Relaxed point defects in Ba2YSbO6 (Fm-3m)

Each is one defect in a periodic cell, named by the atoms that it adds and removes. Nearby atoms may have rearranged, and its site needn't be the most stable one. Unless it was free, the lattice is the bulk crystal's, which may come from another functional.

One Sb vacancy (Ba12O36Sb5Y6, charge -5), loosely relaxed in r2SCAN:
59
Lattice="8.4341 4.217 -4.217 4.217 -8.4341 -4.217 -4.217 -4.217 -8.4341" pbc="T T T"
Ba 6.341 -6.313 -14.764
Y 4.186 -8.464 -12.738
O 1.978 -8.403 -12.672
O 6.437 -8.434 -12.681
O 8.409 -6.442 -12.674
O 4.212 -6.212 -12.696
Sb 4.215 -4.216 -12.652
Y 8.336 -4.211 -12.66
O 6.157 -4.218 -12.65
O 4.22 -2.221 -12.613
Y 4.246 0.031 -12.569
O -0.013 -8.454 -10.669
O 4.212 -8.437 -10.662
O 4.209 -4.171 -10.658
Ba 6.337 -2.105 -10.557
Ba 2.094 -2.12 -10.543
O 0.012 -4.195 -10.421
O 8.414 -4.196 -10.429
O 4.191 -0.015 -10.379
Ba 2.32 -10.327 -10.331
Ba 2.302 -6.553 -10.317
Ba 6.094 -6.553 -10.313
O 1.978 -4.194 -8.465
Sb 8.432 -4.241 -8.463
O 0.014 -2.241 -8.455
Y 8.463 -0.08 -8.467
O 1.984 -8.438 -8.432
O -0.011 -6.202 -8.416
O 4.21 -6.208 -8.434
O 8.455 -6.207 -8.417
O -1.981 -4.248 -8.422
Sb -0.001 -4.222 -8.441
O 6.437 -4.188 -8.441
O 10.428 -4.218 -8.408
Y 4.186 -4.132 -8.405
O 8.406 -2.273 -8.422
O 4.243 -1.941 -8.45
Sb 4.216 0.027 -8.412
O 6.211 -0.027 -8.432
Ba 6.556 2.336 -6.562
Ba 2.318 -6.533 -6.546
Ba 6.115 -6.542 -6.54
O -0.022 -4.235 -6.461
O 8.457 -4.201 -6.495
O 4.234 -0.018 -6.446
Ba 6.308 -2.112 -6.314
O 4.219 -8.429 -6.211
O 4.235 -4.201 -6.195
O 8.439 -0.046 -6.214
Ba 1.896 -1.902 -6.106
O 4.203 -6.193 -4.2
O 2.237 -4.241 -4.19
Sb 4.215 -4.211 -4.215
O 0.005 -2.223 -4.221
O 4.225 -2.231 -4.242
O 2.23 0.008 -4.224
Y 4.312 -0.005 -4.214
O 6.49 0.003 -4.224
Ba 1.911 -1.88 -2.343

One Sb vacancy (Ba12O36Sb5Y6, charge -4, atomic moments summing to 1 μB), loosely relaxed in r2SCAN:
59
Lattice="8.4341 4.217 -4.217 4.217 -8.4341 -4.217 -4.217 -4.217 -8.4341" pbc="T T T"
Ba 6.335 -6.318 -14.764
Y 4.187 -8.46 -12.735
O 1.979 -8.396 -12.672
O 6.438 -8.428 -12.674
O 8.425 -6.437 -12.672
O 4.212 -6.207 -12.688
Sb 4.217 -4.216 -12.654
Y 8.339 -4.211 -12.659
O 6.172 -4.217 -12.649
O 4.22 -2.226 -12.618
Y 4.243 0.026 -12.573
O 0.001 -8.449 -10.663
O 4.209 -4.177 -10.662
O 4.21 -8.439 -10.645
Ba 2.096 -2.112 -10.544
Ba 6.335 -2.107 -10.549
Ba 2.3 -10.36 -10.364
Ba 2.29 -6.515 -10.353
O -0.003 -4.2 -10.428
O 8.43 -4.202 -10.432
O 4.188 -0.013 -10.385
Ba 6.105 -6.52 -10.347
O 1.978 -4.192 -8.47
Sb 8.432 -4.242 -8.462
O 0.006 -2.24 -8.453
Y 8.46 -0.083 -8.462
O 2.022 -8.439 -8.433
O 0.004 -6.207 -8.419
O 4.208 -6.218 -8.433
O 8.44 -6.212 -8.419
O -1.982 -4.254 -8.42
Sb -0.002 -4.224 -8.444
O 6.439 -4.198 -8.445
O 10.426 -4.222 -8.416
Y 4.188 -4.131 -8.41
O 8.403 -2.27 -8.424
O 4.246 -1.945 -8.449
Sb 4.215 0.026 -8.412
O 6.209 -0.017 -8.43
Ba 2.3 -6.501 -6.512
Ba 6.131 -6.506 -6.511
O -0.014 -4.233 -6.46
O 8.459 -4.203 -6.489
Ba 6.545 2.297 -6.522
O 4.219 -0.013 -6.442
Ba 6.312 -2.109 -6.325
O 4.22 -8.429 -6.23
O 4.228 -4.2 -6.195
O 8.439 -0.04 -6.21
Ba 1.915 -1.927 -6.141
O 4.209 -6.193 -4.202
O 2.236 -4.241 -4.187
Sb 4.216 -4.21 -4.212
O 0.005 -2.214 -4.224
O 4.211 -2.226 -4.237
O 2.196 0.004 -4.22
Y 4.311 -0.005 -4.215
O 6.478 0 -4.222
Ba 1.923 -1.923 -2.304

One interstitial O atom (Ba12O37Sb6Y6, charge -2), relaxed in r2SCAN:
61
Lattice="8.4341 4.217 -4.217 4.217 -8.4341 -4.217 -4.217 -4.217 -8.4341" pbc="T T T"
Ba 6.383 -6.313 -14.787
O 6.415 -8.462 -12.657
O 1.977 -8.425 -12.744
Y 4.187 -8.438 -12.672
O 8.399 -6.469 -12.661
Y 8.399 -4.25 -12.701
O 4.216 -6.212 -12.646
Sb 4.206 -4.216 -12.612
O 6.191 -4.206 -12.598
O 4.168 -2.227 -12.606
O -0.057 -8.459 -10.65
Ba 2.024 -10.521 -10.561
O 4.173 -4.233 -10.625
O 4.146 -8.501 -10.451
Ba 2.08 -6.348 -10.531
Ba 6.257 -6.301 -10.498
Ba 2.156 -2.171 -10.506
Ba 6.238 -2.16 -10.5
O 8.358 -4.287 -10.417
O 0.099 -4.191 -10.401
O 4.225 0 -10.432
O 4.18 -6.491 -8.627
O 4.216 -1.993 -8.616
O -2.003 -4.278 -8.518
O 10.405 -4.235 -8.471
O 2.187 -8.495 -8.423
Sb 4.184 -8.446 -8.445
O 8.435 -6.251 -8.428
O 0.008 -6.23 -8.436
O 6.422 -4.262 -8.37
Sb 8.411 -4.262 -8.424
Sb -0.017 -4.238 -8.416
O 8.401 -2.255 -8.443
O -0.048 -2.24 -8.414
Sb 4.197 -0.028 -8.439
O 6.2 0.009 -8.382
O 1.965 -4.21 -8.303
Y 4.19 -4.244 -8.09
O 4.174 -8.492 -6.461
O -0.132 -4.248 -6.435
O 8.477 -4.241 -6.445
O 4.182 0.019 -6.449
Ba 1.956 -6.441 -6.339
Ba 6.438 -6.447 -6.337
Ba 1.97 -2.036 -6.335
Ba 6.449 -2.037 -6.338
Ba 6.304 2.089 -6.318
O 4.196 -5.394 -6.166
O 4.216 -3.073 -6.154
O 8.49 0.031 -6.194
Sb 4.198 -4.229 -4.435
O 2.198 -4.262 -4.334
O 6.434 -0.021 -4.27
Y 4.207 -8.401 -4.235
Y -0.009 -4.221 -4.232
O 0.002 -2.01 -4.226
Y 4.211 -0.091 -4.225
O 1.972 -0.009 -4.224
O 4.224 -6.252 -3.851
O 4.172 -2.219 -3.824
Ba 2.127 -2.169 -2.114

One interstitial O atom (Ba12O37Sb6Y6, charge -3, atomic moments summing to 1 μB), loosely relaxed in r2SCAN:
61
Lattice="8.4341 4.217 -4.217 4.217 -8.4341 -4.217 -4.217 -4.217 -8.4341" pbc="T T T"
Ba 6.436 -6.275 -14.813
O 2.09 -8.406 -12.805
Y 4.23 -8.439 -12.659
O 6.435 -8.467 -12.646
O 8.401 -6.471 -12.626
O 4.246 -6.212 -12.622
Sb 4.208 -4.224 -12.599
Y 8.4 -4.248 -12.63
O 4.159 -2.244 -12.59
O 6.186 -4.194 -12.546
Ba 1.983 -10.479 -10.581
Ba 2.032 -6.395 -10.556
O 4.155 -4.234 -10.614
O -0.078 -8.465 -10.505
Ba 6.256 -6.306 -10.491
Ba 2.156 -2.166 -10.502
Ba 6.24 -2.148 -10.502
O 4.141 -8.544 -10.448
O 8.354 -4.284 -10.378
O 0.121 -4.169 -10.387
O 4.239 0.014 -10.428
O 4.16 -6.499 -8.716
O 4.219 -1.992 -8.684
O -1.998 -4.3 -8.544
O 10.409 -4.241 -8.477
O 2.185 -8.495 -8.394
Sb 4.177 -8.44 -8.446
O 0.016 -6.224 -8.414
O 8.442 -6.236 -8.405
O 6.429 -4.271 -8.352
Sb 8.418 -4.254 -8.4
Sb -0.018 -4.238 -8.407
O 8.382 -2.254 -8.423
O -0.042 -2.244 -8.399
Sb 4.199 -0.034 -8.435
O 6.183 0.005 -8.359
Y 8.386 0.003 -8.44
O 1.958 -4.204 -8.273
Y 4.188 -4.249 -8.152
O 4.175 -8.495 -6.465
O -0.19 -4.247 -6.433
O 8.519 -4.236 -6.433
O 4.177 0.021 -6.442
Ba 1.951 -6.42 -6.312
Ba 6.449 -6.435 -6.307
O 4.203 -5.432 -6.289
O 4.222 -3.042 -6.269
Ba 1.959 -2.058 -6.3
Ba 6.463 -2.054 -6.306
Ba 6.311 2.09 -6.314
O 8.5 0.027 -6.178
Sb 4.201 -4.227 -4.536
O 2.083 -4.266 -4.408
O 6.439 -0.025 -4.269
Y 4.215 -8.436 -4.245
O -0.018 -2.006 -4.203
Y 4.208 -0.053 -4.228
O 1.962 0.014 -4.224
O 4.232 -6.35 -3.883
O 4.155 -2.118 -3.834
Ba 2.167 -2.207 -2.134

One interstitial Ba atom (Ba13O36Sb6Y6, charge +1, atomic moments summing to 1 μB), loosely relaxed in r2SCAN:
61
Lattice="8.4341 4.217 -4.217 4.217 -8.4341 -4.217 -4.217 -4.217 -8.4341" pbc="T T T"
Ba 6.347 -6.322 -15.025
O 4.192 -6.157 -12.97
O 6.481 -8.484 -12.905
O 8.606 -6.455 -12.77
O 6.199 -4.054 -12.793
Y 4.2 -8.447 -12.664
Sb 4.189 -4.155 -12.678
O 2.011 -8.505 -12.573
Y 4.205 -0.058 -12.626
O 4.165 -2.227 -12.385
Ba 6.375 -6.278 -11.74
O 4.355 -4.474 -10.66
O -0.01 -8.511 -10.644
Ba 2.068 -10.583 -10.509
O 4.469 -8.07 -10.537
Ba 2.205 -6.327 -10.481
Ba 2.074 -2.095 -10.522
Ba 6.322 -2.134 -10.509
O 8.31 -4.284 -10.395
O 0.061 -4.113 -10.362
O 4.359 0.022 -10.445
Ba 6.126 -6.49 -8.992
Y 0.049 -8.343 -8.464
O 0.066 -6.189 -8.472
O 4.212 -1.983 -8.48
Sb 4.273 -0.04 -8.476
O 2.161 -8.477 -8.439
O -1.988 -4.223 -8.449
Sb 0.011 -4.208 -8.388
Sb 8.443 -4.197 -8.391
O 10.423 -4.162 -8.425
O 1.977 -4.106 -8.371
O 8.473 -2.216 -8.376
Y 8.418 0.015 -8.415
Sb 4.133 -8.562 -8.305
O 8.557 -6.207 -8.326
Y 4.132 -4.12 -8.342
O 6.438 -4.083 -8.266
O -0.047 -2.206 -8.292
O 6.225 -0.096 -8.334
O 3.95 -6.28 -7.944
O 4.063 0.067 -6.465
O -0.044 -4.322 -6.419
O 8.437 -4.259 -6.419
O 4.105 -8.794 -6.337
Ba 2.048 -6.279 -6.263
Ba 6.335 -2.107 -6.32
Ba 2.083 -2.043 -6.265
Ba 6.235 2.076 -6.294
O 8.375 0.239 -6.214
O 4.237 -4.024 -6.137
Ba 6.339 -6.31 -5.902
O -0.137 -2.055 -4.469
O 4.187 -6.201 -4.283
O 2.23 -4.161 -4.193
Sb 4.226 -4.182 -4.179
O 6.46 -0.007 -4.162
O 4.386 -2.231 -4.062
Y 4.306 -0.081 -4.134
O 2.141 -0.382 -3.975
Ba 2.144 -2.119 -2.056

One interstitial Y atom (Ba12O36Sb6Y7, charge +3), loosely relaxed in r2SCAN:
61
Lattice="8.4341 4.217 -4.217 4.217 -8.4341 -4.217 -4.217 -4.217 -8.4341" pbc="T T T"
Ba 6.339 -6.318 -14.982
O 4.233 -6.184 -12.881
O 6.467 -8.436 -12.832
O 8.601 -6.436 -12.76
O 6.222 -4.083 -12.79
Sb 4.203 -4.178 -12.674
Y 4.222 -8.422 -12.632
Y 4.194 -0.061 -12.636
O 2.017 -8.434 -12.511
O 4.174 -2.242 -12.439
Ba 6.458 -6.219 -11.586
O -0.062 -8.486 -10.66
O 4.343 -4.479 -10.645
Ba 6.33 -2.121 -10.556
Ba 2.056 -10.613 -10.518
Ba 2.143 -6.285 -10.538
Ba 2.085 -2.076 -10.52
O 8.394 -4.242 -10.42
O 0.092 -4.1 -10.368
O 4.316 0.011 -10.441
O 4.648 -7.962 -10.246
Y 6.106 -6.46 -8.939
O 2.256 -8.374 -8.623
Y 0.089 -8.331 -8.497
O 8.274 -6.258 -8.455
O 0.047 -6.186 -8.494
O -1.995 -4.225 -8.465
O 4.218 -1.99 -8.472
Sb 4.266 -0.03 -8.469
O 6.389 -4.331 -8.394
O 10.379 -4.284 -8.374
Sb 0.007 -4.21 -8.388
Sb 8.414 -4.23 -8.413
Y 4.124 -4.113 -8.36
O 8.387 -2.259 -8.362
Y 8.421 0.009 -8.431
Sb 4.158 -8.511 -8.327
O 1.989 -4.186 -8.334
O -0.006 -2.194 -8.26
O 6.221 -0.054 -8.336
O 4.217 -6.442 -8.004
O 4.016 -8.695 -6.402
O -0.062 -4.322 -6.42
O 8.358 -4.323 -6.416
O 4.058 0.054 -6.45
Ba 2.076 -6.297 -6.269
Ba 2.126 -2.101 -6.29
Ba 6.342 -2.117 -6.317
Ba 6.25 2.049 -6.292
O 4.293 -4.103 -6.159
O 8.391 0.175 -6.217
Ba 6.364 -6.295 -5.898
O 0.021 -1.978 -4.453
O 4.206 -6.22 -4.26
O 2.217 -4.239 -4.258
Sb 4.214 -4.202 -4.188
O 6.446 -0.009 -4.189
O 4.21 -2.224 -4.117
Y 4.292 -0.084 -4.139
O 1.993 0.031 -3.852
Ba 2.119 -2.132 -2.069

One interstitial Y atom (Ba12O36Sb6Y7, charge +2, atomic moments summing to 1 μB), loosely relaxed in r2SCAN:
61
Lattice="8.4341 4.217 -4.217 4.217 -8.4341 -4.217 -4.217 -4.217 -8.4341" pbc="T T T"
Ba 6.328 -6.341 -14.956
O 6.488 -8.37 -12.877
O 4.293 -6.156 -12.923
O 6.218 -4.044 -12.758
O 8.616 -6.437 -12.747
Sb 4.211 -4.168 -12.679
Y 4.264 -8.381 -12.619
Y 4.19 -0.052 -12.638
O 2.029 -8.421 -12.479
O 4.171 -2.231 -12.418
Ba 6.53 -6.135 -11.473
O -0.104 -8.538 -10.668
O 4.279 -4.447 -10.659
Ba 2.047 -10.617 -10.536
O 4.768 -7.838 -10.465
Ba 2.178 -6.285 -10.522
O 8.454 -4.176 -10.452
Ba 2.111 -2.065 -10.507
Ba 6.317 -2.117 -10.55
O 4.346 0.034 -10.451
O 0.191 -4.029 -10.353
Y 5.934 -6.652 -8.882
O 2.178 -8.42 -8.653
O 8.233 -6.275 -8.573
O 0.064 -6.167 -8.557
Y 0.059 -8.314 -8.513
O 6.377 -4.393 -8.51
O -1.985 -4.213 -8.508
O 4.199 -1.971 -8.512
Sb 4.262 -0.018 -8.472
Sb 8.383 -4.269 -8.444
Sb 0.022 -4.192 -8.388
Y 4.144 -4.103 -8.358
Y 8.416 -0.044 -8.43
Sb 4.07 -8.629 -8.27
O 10.362 -4.298 -8.346
O 1.996 -4.153 -8.261
O 8.355 -2.293 -8.342
O 6.217 -0.077 -8.329
O 0.001 -2.175 -8.217
O 4.159 -6.285 -7.868
O 4.069 0 -6.455
O -0.103 -4.375 -6.427
O 8.324 -4.359 -6.441
O 3.921 -8.823 -6.346
Ba 2.05 -6.301 -6.27
Ba 2.127 -2.078 -6.274
Ba 6.351 -2.104 -6.308
Ba 6.206 1.998 -6.273
O 8.42 0.199 -6.225
O 4.345 -3.989 -6.143
Ba 6.407 -6.252 -5.906
O -0.05 -2.087 -4.486
O 4.212 -6.211 -4.308
O 2.221 -4.237 -4.295
Sb 4.221 -4.193 -4.188
O 6.464 -0.022 -4.233
Y 4.31 -0.072 -4.126
O 4.232 -2.221 -4.041
O 2.14 -0.036 -3.712
Ba 2.125 -2.141 -2.068

One interstitial Sb atom (Ba12O36Sb7Y6, charge +5), loosely relaxed in r2SCAN:
61
Lattice="8.4341 4.217 -4.217 4.217 -8.4341 -4.217 -4.217 -4.217 -8.4341" pbc="T T T"
Ba 6.374 -6.317 -14.755
O 4.259 -6.237 -12.763
O 6.239 -4.211 -12.764
O 6.486 -8.507 -12.57
Y 4.275 -8.438 -12.629
O 1.964 -8.289 -12.561
O 8.494 -6.446 -12.614
Sb 4.249 -4.226 -12.629
Y 4.201 -0.103 -12.609
O 4.236 -2.256 -12.543
Ba 6.346 -6.268 -11.069
O 0.07 -8.489 -10.578
Ba 2.152 -6.395 -10.555
O 4.395 -4.361 -10.621
Ba 2.139 -2.114 -10.517
Ba 6.285 -2.096 -10.537
Ba 2.042 -10.543 -10.359
O 4.082 -8.309 -10.394
O 8.29 -4.009 -10.402
O 4.115 -0.011 -10.431
O 8.375 -6.27 -8.953
O -0.038 -6.092 -8.765
O 10.446 -4.322 -8.589
O 1.957 -4.231 -8.631
O 6.239 0.001 -8.587
Sb 8.525 -4.191 -8.464
O 4.307 -2.068 -8.509
Sb 4.27 -0.054 -8.467
Sb 4.193 -8.511 -8.447
Y 0.027 -8.349 -8.421
Y 4.159 -4.194 -8.424
Y 8.428 -0.037 -8.361
O 2.271 -8.254 -8.276
O 0.036 -2.275 -8.268
O 8.344 -2.28 -8.254
O 4.696 -6.498 -8.198
O 6.495 -4.685 -8.207
O -1.956 -4.195 -8.21
Sb 0.018 -4.235 -8.218
Sb 6.676 -6.661 -8.1
O 4.446 -8.513 -6.484
O 8.528 -4.468 -6.499
O 4.435 -0.174 -6.513
Ba 6.385 2.065 -6.384
O 0.219 -4.44 -6.341
Ba 2.145 -2.157 -6.326
Ba 6.41 -2.194 -6.33
Ba 2.168 -6.338 -6.205
O 8.292 0.064 -6.164
O 4.144 -4.207 -6.119
Ba 6.143 -6.182 -5.395
O 2.073 0.057 -4.694
Y 4.477 -0.226 -4.414
O 0.015 -2.006 -4.311
O 4.061 -6.222 -4.077
O 2.181 -4.211 -4.058
Sb 4.132 -4.18 -4.097
O 4.126 -2.229 -4.033
O 6.504 -0.043 -3.999
O 3.494 0.777 -2.577
Ba 2.069 -2.147 -2.072

One interstitial Sb atom (Ba12O36Sb7Y6, charge +3), loosely relaxed in r2SCAN:
61
Lattice="8.4341 4.217 -4.217 4.217 -8.4341 -4.217 -4.217 -4.217 -8.4341" pbc="T T T"
Ba 6.332 -6.303 -14.985
O 6.479 -8.587 -12.789
O 8.58 -6.448 -12.827
O 4.073 -6.176 -12.813
O 6.195 -4.078 -12.835
Sb 4.171 -4.161 -12.694
Y 4.189 -8.46 -12.637
O 1.99 -8.441 -12.598
O 4.169 -2.213 -12.588
Y 4.199 -0.054 -12.627
Ba 6.339 -6.311 -11.717
O 4.303 -4.312 -10.677
O 0.023 -8.377 -10.646
Ba 2.136 -6.316 -10.556
Ba 6.329 -2.113 -10.582
Ba 2.091 -10.591 -10.5
Ba 2.093 -2.098 -10.515
O 0.029 -4.259 -10.377
O 4.282 -0.074 -10.44
O 4.379 -8.236 -10.336
O 8.287 -4.38 -10.349
Sb 6.312 -6.328 -8.903
Y 0.056 -8.364 -8.462
O 8.381 -2.242 -8.455
Sb 4.281 -0.043 -8.468
Sb 4.182 -8.467 -8.366
O 2.247 -8.319 -8.443
O 0.028 -6.215 -8.355
O 10.397 -4.285 -8.442
O -1.99 -4.244 -8.386
Sb 0.012 -4.239 -8.395
O 1.999 -4.219 -8.409
Sb 8.454 -4.188 -8.375
Y 4.128 -4.119 -8.404
O -0.005 -2.228 -8.371
O 4.308 -2.01 -8.396
O 6.24 -0.012 -8.411
O 8.25 -6.244 -8.177
O 6.408 -4.391 -8.175
O 4.394 -6.41 -8.145
O 4.143 0.093 -6.456
O 4.144 -8.52 -6.41
O 0.028 -4.214 -6.422
O 8.478 -4.173 -6.408
Ba 2.111 -6.274 -6.298
Ba 2.107 -2.098 -6.324
Ba 6.336 -2.102 -6.319
Ba 6.299 2.079 -6.337
O 4.175 -4.213 -6.169
O 8.343 0.092 -6.233
Ba 6.303 -6.356 -5.843
O 0.071 -1.963 -4.286
O 4.197 -6.218 -4.159
Y -0.008 -4.199 -4.219
O 2.214 -4.248 -4.171
Sb 4.2 -4.202 -4.189
O 4.195 -2.224 -4.221
Y 4.299 -0.1 -4.173
O 6.416 0.067 -4.183
O 2.018 0.179 -3.946
Ba 2.109 -2.124 -2.078

One interstitial Sb atom (Ba12O36Sb7Y6, charge +4, atomic moments summing to 0.8 μB), loosely relaxed in r2SCAN:
61
Lattice="8.4341 4.217 -4.217 4.217 -8.4341 -4.217 -4.217 -4.217 -8.4341" pbc="T T T"
Ba 6.351 -6.291 -14.941
O 6.465 -8.533 -12.782
O 8.541 -6.433 -12.809
O 4.123 -6.187 -12.81
O 6.206 -4.121 -12.834
Sb 4.191 -4.173 -12.692
Y 4.2 -8.45 -12.642
O 1.995 -8.436 -12.59
O 4.189 -2.222 -12.602
Y 4.199 -0.058 -12.623
Ba 6.35 -6.295 -11.596
O 0.018 -8.385 -10.652
O 4.313 -4.315 -10.672
Ba 2.136 -6.319 -10.56
Ba 6.321 -2.096 -10.591
Ba 2.073 -10.602 -10.495
Ba 2.099 -2.096 -10.512
O 8.267 -4.389 -10.352
O 0.017 -4.238 -10.384
O 4.264 -0.059 -10.436
O 4.397 -8.218 -10.328
Sb 6.31 -6.336 -8.783
Y 0.047 -8.363 -8.475
O 10.402 -4.311 -8.458
O 8.36 -2.242 -8.462
Sb 4.265 -0.019 -8.462
Sb 4.159 -8.489 -8.384
O 2.241 -8.311 -8.447
O 0.022 -6.212 -8.368
O -1.995 -4.242 -8.379
Sb 0.005 -4.237 -8.396
O 1.992 -4.229 -8.413
Sb 8.478 -4.169 -8.406
Y 4.103 -4.089 -8.415
O 0.002 -2.222 -8.364
O 4.29 -1.989 -8.4
O 6.227 0.006 -8.405
O 4.418 -6.398 -8.191
O 8.218 -6.26 -8.235
O 6.396 -4.426 -8.233
O 4.181 -8.485 -6.435
O 0.025 -4.22 -6.423
O 8.443 -4.214 -6.445
O 4.139 0.093 -6.446
Ba 2.114 -6.259 -6.288
Ba 2.096 -2.1 -6.326
Ba 6.343 -2.097 -6.313
Ba 6.296 2.067 -6.339
O 4.201 -4.221 -6.181
O 8.352 0.079 -6.233
Ba 6.304 -6.357 -5.771
O 0.079 -1.97 -4.282
O 4.196 -6.225 -4.159
Y -0.008 -4.204 -4.221
O 2.214 -4.248 -4.188
Sb 4.199 -4.213 -4.193
O 4.192 -2.235 -4.225
Y 4.328 -0.128 -4.178
O 6.434 0.055 -4.184
O 2.032 0.2 -3.993
Ba 2.116 -2.134 -2.067

One interstitial Sb atom (Ba12O36Sb7Y6, charge +2, atomic moments summing to 0.7 μB), loosely relaxed in r2SCAN:
61
Lattice="8.4341 4.217 -4.217 4.217 -8.4341 -4.217 -4.217 -4.217 -8.4341" pbc="T T T"
Ba 6.345 -6.293 -14.888
O 6.454 -8.504 -12.765
O 8.516 -6.452 -12.785
O 4.158 -6.194 -12.79
O 6.194 -4.116 -12.779
Sb 4.18 -4.18 -12.689
O 1.988 -8.408 -12.563
Y 4.209 -8.44 -12.649
O 4.153 -2.221 -12.62
Y 4.193 -0.06 -12.621
Ba 6.345 -6.299 -11.433
O 4.266 -4.279 -10.685
O -0.011 -8.366 -10.648
Ba 6.333 -2.12 -10.55
Ba 2.144 -6.329 -10.544
Ba 2.081 -2.099 -10.529
Ba 2.091 -10.577 -10.445
O 4.262 -8.361 -10.396
O -0.026 -4.189 -10.392
O 8.41 -4.231 -10.409
O 4.252 -0.069 -10.438
Sb 6.324 -6.322 -8.559
Y 0.032 -8.371 -8.46
Sb 4.253 -0.039 -8.467
O 2.203 -8.45 -8.441
Sb 4.148 -8.502 -8.41
O 0.059 -6.209 -8.425
O 8.519 -6.19 -8.405
Sb 0.028 -4.243 -8.396
O 2.003 -4.194 -8.442
O 10.447 -4.185 -8.432
Y 4.143 -4.137 -8.427
O 6.461 -4.129 -8.383
Sb 8.5 -4.146 -8.424
O 8.477 -2.2 -8.416
O 4.227 -2.007 -8.409
O 6.222 -0.04 -8.436
O 4.138 -6.46 -8.338
O -1.981 -4.287 -8.342
O 0.016 -2.231 -8.33
O 4.177 0.053 -6.468
O 4.198 -8.473 -6.431
O 0.048 -4.251 -6.424
O 8.434 -4.236 -6.444
Ba 2.129 -6.297 -6.306
Ba 2.098 -2.09 -6.31
Ba 6.338 -2.118 -6.329
Ba 6.294 2.088 -6.332
O 4.233 -4.251 -6.178
O 8.365 0.067 -6.226
Ba 6.298 -6.356 -5.623
O -0.034 -2.009 -4.261
Y -0.002 -4.21 -4.214
O 2.219 -4.19 -4.197
Sb 4.194 -4.184 -4.186
O 4.225 -2.213 -4.237
Y 4.288 -0.079 -4.201
O 6.425 -0.004 -4.193
O 4.17 -6.203 -4.112
O 1.973 -0.076 -4.149
Ba 2.098 -2.108 -2.091

O in place of one Ba atom (Ba11O37Sb6Y6, charge -2), loosely relaxed in r2SCAN:
60
Lattice="8.4341 4.217 -4.217 4.217 -8.4341 -4.217 -4.217 -4.217 -8.4341" pbc="T T T"
O 8.72 -7.17 -15.003
Ba 6.235 -6.283 -14.767
O 6.447 -8.414 -12.717
O 1.979 -8.332 -12.679
O 4.222 -6.211 -12.717
Sb 4.238 -4.206 -12.654
Y 0.091 -12.524 -12.646
Y 4.17 -8.499 -12.582
O 6.24 -4.235 -12.575
O 4.244 -2.211 -12.565
O 8.399 -6.497 -12.291
O -0.164 -8.51 -10.717
O 4.167 -4.296 -10.664
Ba 6.393 -2.135 -10.597
Ba 2.11 -6.371 -10.541
Ba 6.318 -6.308 -10.513
Ba 2.116 -2.1 -10.535
O 4.365 -8.278 -10.394
O 0.15 -4.157 -10.437
O 8.529 -4.121 -10.434
O 4.348 -0.161 -10.32
O 0.029 -6.264 -8.563
O -1.942 -4.309 -8.63
O 4.187 -1.987 -8.564
Y 0.082 -8.545 -8.531
O 8.487 -6.192 -8.52
Sb 0.02 -4.247 -8.451
O 6.469 -4.211 -8.505
Sb 4.237 -8.418 -8.416
O 2.26 -8.347 -8.437
O 2.019 -4.274 -8.381
Y 4.227 -4.197 -8.425
Sb 8.467 -4.198 -8.437
O 0.112 -2.259 -8.442
O 8.431 -2.204 -8.356
O 4.264 -6.413 -8.317
O 10.467 -4.185 -8.334
Sb 4.216 -0.017 -8.287
O 6.182 -0.063 -8.18
O -0.021 -4.396 -6.477
O 4.163 -8.505 -6.427
Ba 2.086 -6.325 -6.375
O 8.393 -4.28 -6.435
O 4.066 -0.235 -6.354
Ba 6.363 -6.313 -6.312
Ba 2.055 -2.141 -6.308
Ba 6.353 -2.118 -6.292
Ba 6.398 2.158 -6.312
O 4.257 -3.915 -6.249
O 8.53 0.082 -6.216
O 4.191 -6.117 -4.705
O 2.19 -4.201 -4.338
Sb 4.206 -4.201 -4.262
Y -0.07 -4.149 -4.284
O 6.463 0.014 -4.305
O 0.104 -1.961 -4.218
Y 4.228 -0.007 -4.187
O 4.19 -2.207 -4.065
O 2.018 0.063 -4.092
Ba 2.118 -2.127 -2.117

O in place of one Ba atom (Ba11O37Sb6Y6, charge -4), loosely relaxed in r2SCAN:
60
Lattice="8.4341 4.217 -4.217 4.217 -8.4341 -4.217 -4.217 -4.217 -8.4341" pbc="T T T"
Ba 6.207 -6.35 -14.717
O 1.927 -8.409 -12.673
Sb 4.196 -4.225 -12.673
O 4.211 -2.212 -12.69
Y 0.033 -12.566 -12.574
O 6.363 -8.562 -12.582
O 8.229 -6.458 -12.565
O 4.199 -6.21 -12.635
O 6.187 -4.202 -12.606
Y 4.081 -8.875 -12.445
O -0.157 -8.376 -10.676
O 4.139 -4.195 -10.664
Ba 6.252 -6.35 -10.578
Ba 2.128 -2.084 -10.598
Ba 6.33 -2.122 -10.576
Ba 2.046 -6.362 -10.506
O 0.071 -4.523 -10.44
O 8.412 -4.201 -10.405
O 4.086 -0.068 -10.381
O 4.274 -8.207 -10.327
O -0.083 -2.273 -9.419
Y 0.018 -8.447 -8.478
O 0.018 -6.27 -8.508
O -2.015 -4.272 -8.499
Sb 4.186 -8.403 -8.381
O 4.133 -6.385 -8.36
O 8.421 -6.179 -8.412
Y 4.157 -4.18 -8.429
O 6.402 -4.219 -8.45
Sb 8.408 -4.183 -8.4
O 10.412 -4.215 -8.42
O 1.96 -4.088 -8.359
O 8.396 -2.19 -8.381
O 4.246 -1.983 -8.381
Sb 4.169 0.01 -8.404
O 2.209 -8.407 -8.319
Sb -0.049 -4.023 -8.336
O 6.15 0.022 -8.329
O -0.085 -2.41 -7.046
O 4.203 -8.339 -6.377
Ba 6.174 -6.278 -6.374
O -0.055 -4.812 -6.432
O 8.393 -4.079 -6.419
O 4.155 0.035 -6.396
Ba 2.038 -6.334 -6.328
Ba 6.393 -2.122 -6.274
Ba 6.328 2.123 -6.341
O 4.21 -4.184 -6.214
Ba 2.252 -2.051 -6.217
O 8.433 -0.023 -6.237
Y -0.096 -4.07 -4.403
O 4.05 -6.18 -4.273
O 2.162 -4.135 -4.296
O 6.424 0.041 -4.273
Sb 4.165 -4.218 -4.205
O 4.231 -2.215 -4.24
Y 4.207 0.024 -4.13
O 1.982 0.092 -4.138
O 0.067 -1.921 -3.979
Ba 2.142 -2.072 -2.043
